Relaxed structures: BiCo on amorphous ZrO2

The learned potential PET-MAD made the oxide and the electrode by melting and quenching. DFT then relaxed the atoms toward forces of 0.1 eV/Å.

A periodic stack of oxide and electrode (Bi26Co26O84Zr42), relaxed in r2SCAN:
178
Lattice="10.5 0 0 0 10.5 0 0 0 27.31" pbc="T T T"
O 6.739 5.639 0.038
Zr 3.436 2.844 0.149
Zr 3.878 9.731 0.054
Zr 1.134 6.256 0.351
Zr 9.457 9.678 0.675
O 8.119 7.944 0.794
Zr 10.078 2.689 0.88
Zr 6.822 1.391 1.034
O 5.293 3.06 1.241
O 0.518 4.538 1.155
O 0.278 8.039 1.195
O 0.296 0.72 1.271
O 3.579 0.829 1.286
O 5.105 8.449 1.275
O 8.044 3.144 1.441
O 7.75 10.193 1.771
Zr 6.784 4.753 1.864
O 4.894 5.922 1.868
O 2.613 2.971 2.084
O 2.65 9.121 2.114
O 2.146 6.369 2.216
Zr 1.938 0.542 2.512
Zr 7.151 8.3 2.455
Zr 3.88 7.531 2.734
O 7.635 6.259 2.925
O 5.986 1.239 3.017
O 10.457 2.807 2.984
Zr 1.374 4.386 3.229
Zr 0.797 7.897 3.196
Zr 4.422 2.722 3.298
O 8.934 8.395 3.498
O 0.044 6.009 3.613
O 6.015 4.112 3.671
O 0.655 9.918 3.682
O 5.54 8.106 3.888
O 8.63 0.998 4.098
O 2.98 1.241 4.113
O 3.269 4.344 4.169
O 2.564 7.702 4.358
Zr 8.883 6.526 4.695
Zr 6.696 0.961 4.968
Zr 9.643 2.668 4.966
O 0.936 3.769 5.145
O 8.647 4.569 5.094
Zr 9.628 9.982 5.126
O 5.075 2.341 5.252
O 10.467 7.953 5.486
Zr 6.486 4.242 5.612
O 7.63 9.604 5.661
O 7.089 6.565 5.79
Zr 5.909 8.267 5.904
O 5.178 10.299 5.897
O 10.296 1.103 6.037
O 7.579 2.496 5.969
Zr 3.406 0.855 6.066
Zr 2.907 4.286 6.22
Zr 2.219 7.817 6.311
O 4.866 4.726 6.58
O 4.195 7.728 6.611
O 2.263 9.834 6.622
O 2.013 5.922 6.922
O 2.852 2.47 7.043
Bi 5.748 8.779 9.172
Bi 1.515 10.441 9.532
Bi 4.749 1.18 9.843
Bi 8.601 0.485 9.977
Bi 3.053 6.7 10.231
Bi 0.845 2.872 10.438
Bi 5.956 5.083 10.627
Co 3.754 9.419 10.606
Bi 8.043 7.758 11.138
Co 5.236 7.631 11.481
Co 6.481 10.076 11.451
Co 10.334 1.016 11.919
Bi 3.43 3.196 12.033
Bi 0.615 8.975 12.047
Bi 7.064 2.288 12.091
Bi 10.233 5.438 12.072
Co 2.984 7.916 12.413
Co 4.224 5.68 12.466
Co 8.651 9.976 12.656
Co 6.635 6.194 12.862
Bi 4.408 10.029 13.078
Co 0.217 3.123 13.17
Co 6.869 8.51 13.391
Co 8.414 4.303 13.609
Co 9.017 1.617 13.695
Co 8.603 6.742 13.885
Co 4.785 7.468 13.868
Co 6.935 0.363 13.955
Bi 1.169 0.782 14.187
Bi 2.007 6.962 14.506
Bi 5.706 4.641 14.646
Co 10.342 5.393 14.687
Bi 2.025 3.826 14.938
Co 7.313 2.587 14.991
Co 8.401 9.186 15.018
Co 6.711 7.015 15.242
Co 9.631 3.159 15.346
Co 5.83 9.238 15.353
Bi 4.989 1.438 15.63
Co 9.542 0.688 15.804
Co 8.163 4.92 15.873
Co 8.985 7.159 16.081
Co 7.269 0.425 16.361
Bi 4.367 7.457 16.576
Bi 0.287 8.93 16.554
Co 7.378 8.604 17.037
Bi 10.466 5.383 17.28
Bi 0.639 2.089 17.354
Bi 7.956 2.747 17.524
Bi 7.18 6.232 17.886
Bi 5.447 10 18.09
Bi 8.773 10.134 18.488
O 6.643 3.602 20.337
O 4.85 6.28 20.429
O 0.511 7.83 20.575
O 8.436 5.769 20.827
O 3.278 2.535 21.101
O 5.38 1.048 21.172
O 1.92 5.517 21.183
Zr 6.619 6.745 21.212
O 6.913 8.736 21.216
O 1.596 0.601 21.342
O 10.38 3.905 21.33
Zr 10.373 6.083 21.266
O 8.18 1.677 21.431
Zr 5.168 3.286 21.543
Zr 8.293 3.626 21.628
O 3.017 8.878 21.746
Zr 0.743 9.396 21.728
Zr 3.464 6.82 21.778
Zr 3.555 0.428 21.906
Zr 7.093 0.128 22.003
Zr 1.855 3.643 21.986
O 9.29 9.718 22.19
O 6.611 4.862 22.518
O 3.723 4.568 22.722
O 5.302 7.186 22.728
O 10.186 6.256 23.189
O 5.833 2.582 23.318
O 5.427 10.244 23.429
O 3.106 1.181 23.706
O 8.725 3.498 23.715
O 2.944 6.891 23.78
O 0.835 9.053 23.792
O 1.393 3.85 23.979
O 7.764 0.52 24.075
Zr 9.254 9.594 24.195
O 7.649 8.256 24.305
Zr 5.578 8.35 24.288
Zr 6.331 4.375 24.499
O 10.288 0.877 24.764
Zr 3.056 4.938 24.76
Zr 5.222 1.36 24.935
Zr 9.98 5.053 24.855
O 7.918 5.572 24.942
O 4.993 5.812 25.108
Zr 2.109 8.136 25.147
Zr 8.651 2.072 25.206
O 3.895 9.118 25.2
Zr 1.739 1.078 25.312
O 4.273 3.3 25.32
O 1.411 6.095 25.545
O 6.751 2.665 25.725
O 9.387 8.927 26.139
O 3.642 1.118 26.21
O 9.717 3.478 26.209
Zr 7.973 7.204 26.231
O 5.965 7.894 26.232
O 1.769 9.872 26.361
O 9.766 6.226 26.565
O 1.52 2.413 26.799
O 5.822 0.367 26.867
O 3.207 4.929 27.011
O 2.984 7.591 27.065
O 8.695 1.146 27.173
Zr 4.825 6.439 27.191

A periodic stack of oxide and electrode (Bi26Co26O84Zr42), relaxed in r2SCAN:
178
Lattice="10.5 0 0 0 10.5 0 0 0 27.3884" pbc="T T T"
Zr 7.427 5.828 0.015
O 6.341 10.032 0.237
Zr 7.629 1.304 0.311
Zr 2.528 3.384 0.261
O 3.495 1.538 0.47
Zr 9.894 3.653 0.535
O 1.099 5.002 0.853
O 3.442 6.772 1.179
O 0.665 7.599 1.328
Zr 9.603 9.142 1.35
O 0.823 2.436 1.364
O 8.262 3.089 1.54
O 9.156 5.475 1.518
Zr 2.553 8.786 1.687
O 3.869 3.726 1.801
O 6.394 5.391 1.81
O 6.259 1.518 1.934
O 0.925 10.036 1.983
O 8.952 0.517 2.183
Zr 4.345 1.724 2.444
O 3.966 10.147 2.388
Zr 4.375 5.617 2.565
O 8.572 8.135 2.642
Zr 0.549 6.026 2.725
Zr 0.429 1.235 3.016
Zr 7.917 4.683 3.046
O 2.419 1.81 3.463
O 2.282 5.311 3.564
O 5.192 7.172 3.608
O 2.826 8.158 3.563
O 6.536 9.892 3.648
Zr 7.578 1.206 3.713
O 6.761 3.269 3.821
O 9.437 2.284 3.988
O 9.832 4.956 3.952
Zr 4.695 9.203 4.165
O 0.364 7.365 4.3
O 4.781 1.345 4.454
O 4.633 4.654 4.478
Zr 7.756 8.422 4.461
O 7.614 6.178 4.6
O 8.755 10.178 4.787
O 0.829 0.389 4.966
Zr 2.736 1.27 5.36
Zr 2.579 4.557 5.47
Zr 2.051 7.758 5.481
Zr 5.751 3.08 5.634
Zr 5.577 6.295 5.574
O 3.348 9.777 5.553
O 1.219 2.998 5.68
Zr 9.663 6.074 5.734
O 6.011 8.29 5.68
O 7.452 1.931 5.768
Zr 9.632 2.607 6.008
O 3.593 6.495 6.05
O 1.16 5.847 6.195
O 8.945 7.966 6.185
O 3.715 2.9 6.263
Zr 10.05 9.837 6.321
O 9.188 4.394 6.67
O 6.128 4.713 6.656
O 1.125 8.768 6.847
O 9.78 1.063 7.245
Bi 0.876 2.074 9.532
Bi 3.59 0.632 9.669
Bi 8.782 6.288 9.898
Bi 9.644 9.5 9.951
Bi 6.695 0.324 10.212
Bi 8.319 3.048 10.365
Bi 1.073 5.251 10.389
Bi 2.094 8.574 10.634
Co 9.95 1.194 11.476
Bi 3.683 3.145 11.793
Co 1.883 0.846 11.892
Co 0.911 3.009 12.06
Co 9.528 4.91 12.085
Bi 5.53 8.729 12.168
Co 4.426 0.684 12.298
Co 6.811 1.887 12.333
Co 0.43 9.63 12.405
Bi 6.77 4.517 12.835
Bi 9.418 7.316 12.968
Co 2.89 9.388 12.989
Co 9.067 2.832 13.079
Bi 8.586 0.077 13.409
Bi 3.268 6.702 13.535
Co 0.283 1.441 13.721
Co 6.142 0.201 13.912
Co 2.604 1.877 13.866
Co 5.001 2.252 13.982
Co 1.147 8.08 13.989
Bi 0.893 4.357 14.157
Co 8.712 4.734 14.522
Co 7.333 2.492 14.634
Co 1.536 10.268 14.63
Co 3.935 0.178 14.674
Bi 5.609 8.477 15.328
Co 9.635 2.765 15.443
Co 3.005 8.486 15.407
Bi 4.727 4.434 15.472
Co 1.462 6.46 15.664
Co 1.311 1.875 15.834
Co 3.655 2.158 15.986
Bi 8.698 7.156 15.989
Co 0.588 8.624 16.085
Bi 9.715 0.296 16.478
Bi 6.042 1.011 16.454
Co 2.186 4.195 16.487
Co 10.211 4.987 16.454
Bi 7.658 4.022 16.864
Bi 2.546 10.378 17.2
Bi 3.332 6.615 17.481
Bi 0.314 3.058 18.067
Bi 0.39 6.932 18.121
Bi 3.467 3.012 18.367
O 8.558 9.022 20.2
O 5.081 9.682 20.177
O 1.29 5.24 20.514
O 1.956 8.443 20.784
O 6.17 2.793 20.858
O 9.03 3.624 21.022
O 3.968 4.916 20.986
Zr 10.342 8.764 21.055
Zr 6.846 9.429 21.128
Zr 2.757 6.426 21.22
O 10.394 0.179 21.532
Zr 3.593 9.678 21.486
O 9.7 6.763 21.64
O 3.36 1.329 21.848
Zr 4.512 3.199 21.758
Zr 10.345 4.836 21.753
O 4.193 7.702 22.05
O 7.587 0.457 22.243
Zr 7.479 3.316 22.266
O 7.048 7.851 22.379
O 5.263 9.833 22.802
O 6.022 4.621 22.921
O 2.02 6.33 23.123
O 10.048 8.757 23.189
O 2.175 9.853 23.247
Zr 9.494 0.356 23.292
O 0.734 3.936 23.41
O 8.771 4.861 23.426
O 5.765 2.345 23.473
Zr 8.75 6.962 23.509
O 3.416 3.424 23.647
Zr 2.411 1.301 23.689
Zr 5.373 7.775 23.734
O 8.461 2.224 23.788
Zr 6.372 0.543 24.076
O 0.425 1.438 24.243
Zr 1.509 8.151 24.382
Zr 2.236 4.792 24.57
O 10.403 6.661 24.705
O 8.092 10.049 24.672
Zr 9.752 3.4 24.828
Zr 5.365 3.987 24.837
O 4.667 5.996 24.757
O 7.283 7.267 24.845
O 3.502 8.175 24.809
O 3.762 0.918 25.035
O 5.654 9.37 25.238
O 1.109 3.582 25.989
O 2.128 6.293 26
O 6.238 1.527 26.07
O 3.7 4.083 26.184
O 6.7 4.455 26.199
O 0.801 8.562 26.161
Zr 7.409 8.875 26.288
O 9.352 4.996 26.378
O 9.096 2.363 26.544
Zr 4 7.123 26.526
Zr 4.6 0.199 26.73
Zr 0.208 6.641 26.789
O 5.997 7.214 27.092
O 8.778 7.551 27.241
O 8.798 10.164 27.19
O 3.541 9.023 27.291

A periodic stack of oxide and electrode (Bi26Co26O84Zr42), relaxed in r2SCAN:
178
Lattice="10.5 0 0 0 10.5 0 0 0 27.2285" pbc="T T T"
O 2.912 2.248 0.082
Zr 3.943 4.153 0.248
O 5.598 5.449 0.185
Zr 7.589 9.576 0.165
Zr 7.565 2.269 0.304
O 9.412 3.369 0.281
O 5.454 2.544 0.549
O 1.636 8.256 0.46
O 0.814 0.846 0.836
O 9.601 8.953 0.847
O 2.766 5.635 0.969
O 8.64 0.717 1.065
O 7.914 6.078 1.185
O 6.109 0.254 1.293
O 3.253 10.39 1.252
O 0.132 5.94 1.605
Zr 5.941 6.854 1.637
O 1.186 3.399 1.696
O 4.543 8.261 1.872
O 7.245 8.469 2.054
Zr 2.442 1.705 2.198
O 7.549 3.142 2.176
O 3.834 3.633 2.344
Zr 2.423 8.732 2.267
Zr 9.619 3.883 2.357
Zr 9.158 7.271 2.44
Zr 10.001 0.111 2.489
Zr 5.744 2.54 2.996
Zr 2.2 4.925 2.968
O 1.6 0.057 3.133
O 0.218 8.563 3.135
Zr 5.427 9.826 3.107
O 4.24 1.107 3.179
O 10 2.07 3.264
O 2.398 6.95 3.31
O 8.743 5.369 3.413
O 5.884 6.241 3.478
O 6.637 0.912 3.853
O 0.45 4.452 4.056
O 3.641 9.166 4.096
O 2.232 2.376 4.23
O 9.033 10.211 4.195
O 8.717 7.495 4.548
O 5.688 3.464 4.723
O 3.015 5.065 4.863
O 6.294 9.056 4.873
Zr 2.595 0.232 5.096
Zr 6.384 7.025 5.197
Zr 0.37 2.602 5.315
Zr 9.49 5.591 5.269
Zr 2.762 7.184 5.288
Zr 10.281 8.889 5.379
Zr 7.577 0.032 5.549
O 0.6 0.612 5.639
O 0.542 6.827 5.71
O 9.168 3.647 5.906
O 1.867 8.939 5.925
Zr 3.524 3.312 5.973
O 4.602 7.066 6.016
O 3.806 1.302 6.159
O 7.491 5.625 6.171
Zr 6.832 3.583 6.375
O 7.308 1.682 6.593
O 8.818 9.336 6.619
O 1.667 3.304 6.652
O 5.05 3.817 7.201
Bi 5.39 7.931 9.295
Bi 5.967 0.594 9.527
Bi 2.89 6.383 10.009
Bi 5.868 4.097 10.068
Bi 8.723 9.79 10.111
Bi 2.99 0.084 10.369
Bi 8.798 2.592 10.482
Bi 7.901 6.657 10.93
Bi 2.841 3.263 11.165
Co 5.263 6.315 11.436
Bi 0.865 8.225 11.422
Co 6.341 8.954 11.55
Co 5.11 1.886 11.627
Co 7.298 0.762 11.836
Co 3.991 8.377 11.783
Co 6.965 3.056 12.31
Co 4.787 10.361 12.722
Co 2.415 9.97 12.779
Co 4.93 4.019 12.869
Bi 0.578 1.205 12.983
Co 6.886 5.397 12.978
Bi 9.32 4.3 13.116
Co 3.319 1.86 13.332
Bi 3.291 6.22 13.401
Co 5.671 7.46 13.423
Bi 8.38 9.417 13.399
Co 8.538 1.776 13.709
Co 6.229 1.421 13.916
Co 3.813 8.82 14.226
Co 6.937 3.588 14.543
Co 6.024 9.507 14.549
Bi 1.038 8.606 14.578
Co 4.726 2.96 14.933
Co 5.341 5.392 14.862
Co 4.427 0.539 15.037
Co 2.148 0.493 15.131
Bi 2.08 3.219 15.13
Bi 7.659 6.618 15.147
Co 10.026 0.328 15.23
Co 7.66 0.237 15.617
Co 5.267 7.671 15.764
Bi 9.01 2.702 16.119
Co 6.389 2.04 16.3
Bi 3.687 5.661 16.886
Co 5.62 10.074 16.878
Bi 3.213 9.025 16.974
Bi 9.181 9.079 17.12
Bi 6.431 4.456 17.298
Bi 4.057 1.771 17.403
Bi 0.862 0.812 17.458
Bi 6.289 7.9 18.135
Bi 7.346 0.742 18.377
O 1.807 6.449 20.158
O 4.974 1.289 20.536
O 2.719 9.745 20.529
O 7.125 3.696 20.632
O 4.201 4.5 20.585
O 10.167 8.488 20.821
O 6.763 9.517 21.015
Zr 4.72 9.858 20.978
O 0.89 1.623 21.273
Zr 5.278 3.067 21.327
Zr 3.406 6.176 21.288
Zr 0.993 10.098 21.312
O 9.921 4.79 21.399
O 4.734 7.677 21.535
Zr 0.451 6.64 21.554
O 7.299 6.603 21.772
Zr 8.302 8.675 21.815
Zr 7.969 4.697 22.015
Zr 0.497 3.216 22.321
O 1.744 4.943 22.503
O 1.974 7.549 22.58
O 9.32 10.283 22.698
O 4.358 10.344 22.94
O 6.371 3.976 23.05
O 9.537 7.235 23.037
O 4.166 2.633 23.081
O 4.223 5.673 23.214
O 1.692 10.147 23.173
O 9.265 2.828 23.253
Zr 5.832 6.898 23.284
O 6.852 1.19 23.589
O 7.228 8.667 23.689
Zr 2.923 1.093 23.92
O 1.691 2.753 23.991
Zr 8.823 0.978 24.2
Zr 2.778 4.662 24.318
O 4.611 8.19 24.326
Zr 2.499 8.336 24.359
O 7.349 6.101 24.503
Zr 5.786 9.964 24.456
Zr 5.844 2.797 24.564
Zr 8.986 7.681 24.909
O 4.606 1.172 25.179
O 2.517 6.481 25.262
O 4.324 3.947 25.445
O 0.586 8.123 25.353
O 10.46 1.282 25.594
O 9.067 9.669 25.566
O 2.456 10.153 25.556
O 7.234 3.589 25.881
O 7.281 0.88 26
O 9.648 6.07 26.086
O 1.607 4.366 26.173
O 5.548 9.528 26.394
Zr 7.635 5.542 26.495
O 7.501 7.715 26.472
Zr 0.453 9.841 26.561
Zr 0.763 2.658 26.892
Zr 1.097 6.377 26.956
Zr 4.541 0.625 27.216

A periodic stack of oxide and electrode (Bi26Co26O84Zr42), relaxed in r2SCAN:
178
Lattice="10.5 0 0 0 10.5 0 0 0 27.3959" pbc="T T T"
O 5.697 3.723 0.072
Zr 6.91 8.562 0.052
Zr 3.257 9.378 0.059
O 8.28 2.99 0.216
Zr 7.337 5.178 0.184
O 7.75 10.418 0.171
Zr 6.454 1.713 0.331
Zr 3.857 5.712 0.443
O 1.855 5.958 0.622
O 10.081 1.208 0.986
O 7.983 7.14 1.126
O 3.64 7.73 1.228
O 0.245 3.683 1.27
O 10.124 8.975 1.325
O 2.302 10.36 1.474
O 4.912 1.306 1.708
O 3.149 4.069 1.716
O 5.876 8.955 1.908
O 10.411 6.449 1.999
O 7.718 4.512 2.123
O 5.287 5.916 2.062
Zr 8.995 2.827 2.237
O 7.326 1.65 2.258
Zr 1.276 4.962 2.415
Zr 0.602 0.094 2.475
Zr 3.634 2.361 2.848
Zr 4.656 7.616 2.987
Zr 9.176 7.766 2.996
Zr 6.322 0.094 3.184
O 8.124 9.551 3.344
O 1.869 1.541 3.48
O 9.784 1.418 3.583
Zr 6.449 4.993 3.595
O 2.701 6.818 3.626
O 10.008 4.027 3.69
O 4.922 3.609 3.903
O 7.692 6.651 4.035
O 0.166 9.2 3.964
O 2.163 4.02 4.246
O 4.688 1.065 4.337
O 5.467 8.977 4.409
O 5.181 6.313 4.736
O 10.249 6.72 4.691
Zr 0.529 2.592 4.9
O 7.197 0.935 5.012
O 7.385 3.876 5.006
Zr 1.564 7.698 5.041
Zr 8.991 10.476 5.116
Zr 3.533 5.12 5.326
Zr 9.107 5.154 5.478
Zr 5.716 2.439 5.648
O 2.647 9.276 5.61
Zr 6.863 7.598 5.926
O 10.404 1.062 6.02
Zr 4.473 9.92 5.991
O 8.344 8.881 6.077
O 10.373 3.927 6.277
O 2.325 6.353 6.269
O 4.504 3.873 6.467
O 7.867 6.109 6.725
O 4.998 1.097 6.936
O 5.45 8.517 6.992
Bi 7.21 3.115 9.081
Bi 10.139 1.843 9.381
Bi 3.454 1.659 9.46
Bi 4.15 4.903 9.765
Bi 3.821 8.685 9.807
Bi 6.888 10.364 9.828
Bi 7.037 6.979 10.186
Bi 10.296 9.622 10.831
Co 6.479 4.604 11.029
Bi 1.441 3.784 11.172
Co 4.583 0.243 11.323
Co 6.194 2.06 11.277
Co 8.533 0.982 11.573
Co 3.985 2.906 11.679
Co 5.433 8.423 11.869
Co 7.97 8.848 11.86
Bi 2.584 6.958 11.978
Bi 8.677 3.708 12.149
Co 4.544 5.346 12.337
Co 6.51 0.019 12.562
Bi 2.45 0.655 12.639
Co 6.563 6.375 12.826
Co 6.011 3.659 13.026
Co 5 1.583 13.39
Co 7.433 1.969 13.607
Bi 9.015 7.052 13.608
Co 4.519 9.718 13.747
Co 4.759 7.297 13.931
Co 6.698 8.65 13.87
Bi 9.157 10.469 13.98
Bi 3.312 3.775 14.114
Co 7.698 4.7 14.505
Co 5.407 5.12 14.659
Bi 2.466 8.175 14.838
Co 6.508 0.262 14.949
Co 5.818 2.777 15.221
Bi 0.153 4.673 15.309
Co 6.67 6.809 15.28
Co 8.012 8.817 15.753
Bi 4.149 0.81 15.954
Bi 8.302 2.627 16.037
Co 5.422 8.839 15.98
Co 8.956 6.573 16.188
Co 4.375 6.657 16.26
Co 1.379 6.706 16.669
Bi 5.59 4.383 17.238
Bi 10.179 8.529 17.387
Bi 6.984 10.424 17.521
Bi 6.857 7.246 17.832
Bi 3.314 8.397 17.95
Bi 10.066 5.344 18.192
Bi 2.88 5.429 18.386
O 7.016 1.97 20.804
O 0.217 2.739 20.838
O 5.138 7.112 20.838
O 0.064 9.75 20.753
O 7.438 5.365 20.92
O 2.614 1.001 21.141
O 5.336 10.017 21.08
O 10.401 6.354 21.214
O 4.591 3.992 21.396
O 2.591 7.936 21.359
Zr 7.15 0.068 21.464
Zr 0.469 0.986 21.726
Zr 6.636 3.661 21.651
Zr 3.695 6.154 21.749
Zr 10.455 4.466 21.819
Zr 6.83 6.939 21.847
Zr 0.56 8.178 21.77
O 7.954 8.68 22.001
Zr 3.567 9.811 22.011
Zr 3.189 2.699 22.17
O 2.099 4.572 22.154
O 9.036 0.918 22.463
O 8.556 3.843 22.782
O 1.676 9.674 23.039
O 5.362 6.063 23.141
O 1.379 2.087 23.271
O 3.942 0.997 23.371
O 6.766 0.126 23.458
O 6.255 2.938 23.516
O 2.889 6.703 23.7
O 10.32 8.213 23.73
O 4.405 8.868 23.715
O 0.14 4.972 23.785
O 7.881 6.739 23.766
Zr 8.084 1.82 24.06
O 3.472 3.463 24.086
Zr 8.391 8.819 24.182
Zr 2.015 5.013 24.55
Zr 8.742 5.097 24.591
Zr 1.878 8.379 24.749
Zr 5.138 0.034 24.917
Zr 5 7.091 24.939
Zr 2.338 1.675 25.05
O 8.93 0.101 25.051
O 9.229 3.04 25.156
Zr 5.251 3.483 25.292
O 6.475 8.651 25.252
O 6.954 4.727 25.486
O 2.926 10.191 25.496
O 6.606 1.629 25.637
O 1.089 6.555 25.603
O 4.019 5.213 25.8
O 1.562 3.505 25.931
O 4.184 1.854 25.984
O 0.649 1.097 26.103
O 3.485 7.766 26.058
O 8.921 8.283 26.279
O 9.254 5.455 26.634
O 1.048 8.86 26.632
Zr 10.348 2.837 26.833
O 5.863 6.692 26.929
Zr 9.776 10.156 26.914
O 5.146 10 26.961
Zr 0.04 7.05 27.361

A periodic stack of oxide and electrode (Bi26Co26O84Zr42), relaxed in r2SCAN:
178
Lattice="10.5 0 0 0 10.5 0 0 0 26.8626" pbc="T T T"
Zr 1.585 2.288 0.118
Zr 1.547 7.945 0.117
Zr 9.261 0.106 0.301
O 10.459 9.032 0.368
Zr 7.049 2.736 0.618
Zr 9.384 5.382 0.648
O 2.899 3.846 0.661
O 0.589 6.34 1.026
O 3.264 6.351 1.037
O 5.378 9.471 1.148
O 2.876 1.016 1.159
O 0.374 3.731 1.255
O 5.88 6.917 1.4
O 0.273 1.15 1.524
O 2.635 8.909 1.498
O 5.534 4.178 1.636
O 5.594 1.552 1.699
O 8.251 4.044 1.799
O 8.082 9.152 1.768
O 8.155 1.289 1.867
Zr 1.922 5.052 2.028
O 8.708 6.498 2.304
Zr 4.172 7.786 2.353
Zr 1.849 0.128 2.646
Zr 6.637 10.341 2.616
Zr 6.874 5.67 2.763
Zr 9.743 2.458 2.86
Zr 4.922 2.896 3.248
O 3.075 4.06 3.434
Zr 9 8.178 3.448
O 0.351 9.092 3.371
O 2.444 6.668 3.48
O 3.429 1.49 3.685
O 0.063 4.177 3.749
O 5.045 6.37 3.689
O 5.308 8.993 3.705
O 0.919 1.53 3.972
O 6.595 3.985 4.019
O 2.85 9.519 4.018
O 5.882 1.141 4.25
O 7.863 9.662 4.307
O 7.41 7 4.376
O 8.907 1.661 4.59
Zr 1.528 8.169 4.931
O 10.351 6.92 4.97
Zr 4.194 0.105 5.1
Zr 3.65 5.63 5.059
Zr 2.383 2.795 5.189
O 4.409 3.599 5.369
Zr 5.822 7.776 5.379
Zr 10.352 4.922 5.536
O 3.557 7.64 5.68
Zr 7.362 0.658 5.833
Zr 10.471 0.916 5.872
O 1.944 4.915 5.86
Zr 6.575 4.146 6.05
O 0.933 9.65 6.06
O 3.016 1.223 6.228
O 8.5 4.649 6.152
O 5.469 5.911 6.233
O 5.768 9.73 6.202
O 0.589 2.797 6.269
O 6.641 2.301 6.687
O 8.937 0.381 6.959
Bi 7.856 7.155 8.782
Bi 6.44 0.651 9.492
Bi 9.017 3.869 9.569
Bi 4.908 4.1 9.643
Bi 5.14 7.548 9.978
Bi 1.902 2.973 10.345
Bi 9.948 0.249 10.393
Bi 3.147 10.447 10.38
Co 7.065 5.458 10.566
Co 6.898 2.978 10.801
Co 4.899 1.771 11.288
Co 8.895 2.217 11.712
Co 5.322 9.861 11.669
Co 0.02 4.011 11.872
Bi 9.303 6.227 11.854
Bi 7.715 8.961 11.861
Co 6.984 1.017 12.063
Co 3.745 3.659 12.143
Co 0.566 1.708 12.315
Bi 2.091 5.705 12.396
Co 2.869 1.417 12.569
Co 7.965 4.129 12.571
Bi 5.569 5.619 12.738
Co 5.956 2.998 12.985
Co 9.263 0.337 13.054
Bi 1.256 9.572 13.2
Co 1.74 3.238 13.544
Co 5.092 0.929 13.56
Co 9.845 3.064 13.841
Bi 4.662 8.834 14.015
Co 7.854 1.941 14.095
Co 7.048 10.246 14.179
Co 3.906 2.727 14.277
Co 0.631 1.223 14.593
Co 3.099 0.473 14.746
Bi 8.406 7.976 14.887
Bi 7.714 4.667 15.12
Bi 0.755 5.083 15.166
Co 5.901 6.779 15.196
Co 5.984 2.564 15.252
Co 9.229 10.379 15.422
Bi 4.43 4.72 15.953
Co 7.208 0.885 16.219
Co 6.435 9.025 16.248
Bi 2.179 2.412 16.346
Bi 1.141 9.634 16.334
Bi 9.454 2.274 16.485
Bi 4.659 0.366 16.959
Bi 4.304 7.684 17.231
Bi 7.055 6.779 17.745
Bi 6.295 2.834 17.863
Bi 8.314 9.781 17.91
O 1.792 0.486 20.079
O 9.761 6.553 20.418
O 2.5 7.43 20.428
O 1.296 4.198 20.575
O 9.798 2.435 20.832
O 4.325 4.881 20.8
O 6.467 6.858 20.764
O 6.841 0.992 20.852
O 4.507 9.794 20.863
O 7.917 4.176 20.951
Zr 2.453 9.291 21.031
Zr 1.281 2.055 21.085
Zr 9.831 4.776 21.287
Zr 2.584 5.6 21.3
Zr 6.137 5.07 21.524
Zr 5.864 8.479 21.703
O 3.221 2.142 21.817
Zr 8.027 2.192 21.792
Zr 5.053 1.087 21.9
O 0.557 9.344 21.876
Zr 9.748 7.784 21.962
O 7.971 8.742 22.025
O 6.018 2.954 22.209
O 0.934 6.422 22.522
O 4.497 7.459 22.759
O 8.906 6.097 22.952
O 10.38 3.864 23.055
O 2.785 9.494 23.073
O 6.062 10.114 23.05
O 1.114 1.492 23.171
O 2.562 4.567 23.168
O 8.886 0.919 23.331
O 6.19 5.205 23.539
O 4.663 1.683 23.825
Zr 2.862 2.642 23.887
O 7.974 3.21 23.876
Zr 7.898 9.649 23.915
Zr 0.929 10.021 23.948
O 9.816 8.775 24.05
Zr 0.936 5.329 24.22
Zr 5.964 3.208 24.36
Zr 9.768 2.465 24.541
O 7.085 7.804 24.513
Zr 3.7 8.074 24.509
Zr 7.803 5.87 24.63
O 4.179 3.958 25.136
O 1.191 3.348 25.218
O 2.144 6.664 25.261
O 2.09 9.17 25.439
O 9.684 5.087 25.465
O 4.846 9.419 25.538
O 0.141 0.778 25.604
O 2.928 1.449 25.625
O 4.949 6.861 25.798
O 5.94 1.796 26.028
O 7.726 9.88 26.014
O 6.659 4.374 26.084
O 8.747 2.243 26.391
O 7.99 6.666 26.601
Zr 6.494 8.152 26.587
Zr 4.479 0.553 26.675
Zr 4.569 5.081 26.756
